Relaxed point defects in SnV2O7 (P21)

Each is one defect in a periodic cell, named by the atoms that it adds and removes. Nearby atoms may have rearranged, and its site needn't be the most stable one. Unless it was free, the lattice is the bulk crystal's, which may come from another functional.

One O vacancy (O55Sn8V16, net moment 2 μB), relaxed in r2SCAN:
79
Lattice="-8.1967 0 -7.7751 2.1585 -8.2732 -7.5631 3.8798 0 22.9012" pbc="T T T"
V 0.147 -7.594 -7.69
V -6.165 -3.497 -7.637
O -3.827 -6.995 -7.222
O -1.161 -7.712 -6.612
O -5.777 -3.078 -5.96
Sn -2.389 -6.259 -5.948
O -3.537 -4.686 -5.386
V -5.057 -4.218 -4.816
O -0.922 -5.49 -4.698
V 0.119 -4.163 -4.667
O -3.142 -7.441 -4.494
O 2.095 -7.557 -4.435
O -4.884 -3.442 -3.328
O 0.089 -3.298 -3.214
O -2.171 -1.368 -3.002
V -3.209 -0.039 -3.018
O -4.772 -0.565 -2.58
Sn -5.763 -2.242 -1.955
O -2.548 -7.235 -1.765
Sn -0.626 -2.029 -1.811
O 2.711 -7.427 -1.665
O -1.725 -3.556 -1.039
O -4.254 -2.504 -0.593
O 0.894 -2.461 -0.512
O -1.335 -0.852 -0.278
V -2.053 -7.666 -0.109
V 3.091 -7.919 -0.017
V -3.078 -3.567 -0.016
O -3.657 -5.135 0.124
O 1.462 -5.076 0.268
O -0.903 -6.584 0.482
O -3.385 -7.795 0.929
O 1.75 -7.753 0.967
O -2.606 -3.168 1.653
Sn 0.621 -6.244 1.777
O -0.446 -4.719 2.58
O -3.041 -5.614 2.862
V -2.048 -4.257 2.915
O -0.064 -7.665 3.046
O 2.14 -5.581 3.001
O -2.12 -3.445 4.396
O -4.296 -1.357 4.523
V -5.305 -0.012 4.531
O 0.929 -1.524 4.551
V -0.068 -0.164 4.572
O -1.652 -0.618 4.973
O 0.389 -6.985 5.648
Sn -2.796 -2.114 5.741
O 1.348 -3.776 6.532
O -4.082 -3.534 6.454
O -1.348 -2.587 7.073
O -3.548 -0.919 7.254
V 0.651 -6.46 7.363
O 1.28 -1.341 7.39
V 0.1 -3.21 7.661
O -0.397 -5.043 7.926
O 2.223 -6.632 7.993
O -0.348 -7.508 8.339
Sn 3.626 -6.291 9.398
Sn -1.505 -6.19 9.358
O 0.462 -3.065 9.492
O -2.614 -4.652 10.127
O 2.595 -4.703 10.09
O 0.008 -5.563 10.64
V 1.045 -4.229 10.599
O 2.841 -7.516 10.826
O 1.171 -3.515 12.17
V -2.275 -0.001 12.192
O -1.258 -1.367 12.437
O -3.859 -0.472 12.571
O 1.304 -0.505 12.7
Sn 0.348 -2.172 13.311
O 3.453 -7.231 13.565
O -0.852 -3.418 14.347
O 1.658 -2.323 14.836
V 2.826 -3.481 15.315
O 2.189 -5.036 15.433
O 5.136 -6.46 15.778
O 3.415 -3.114 16.932
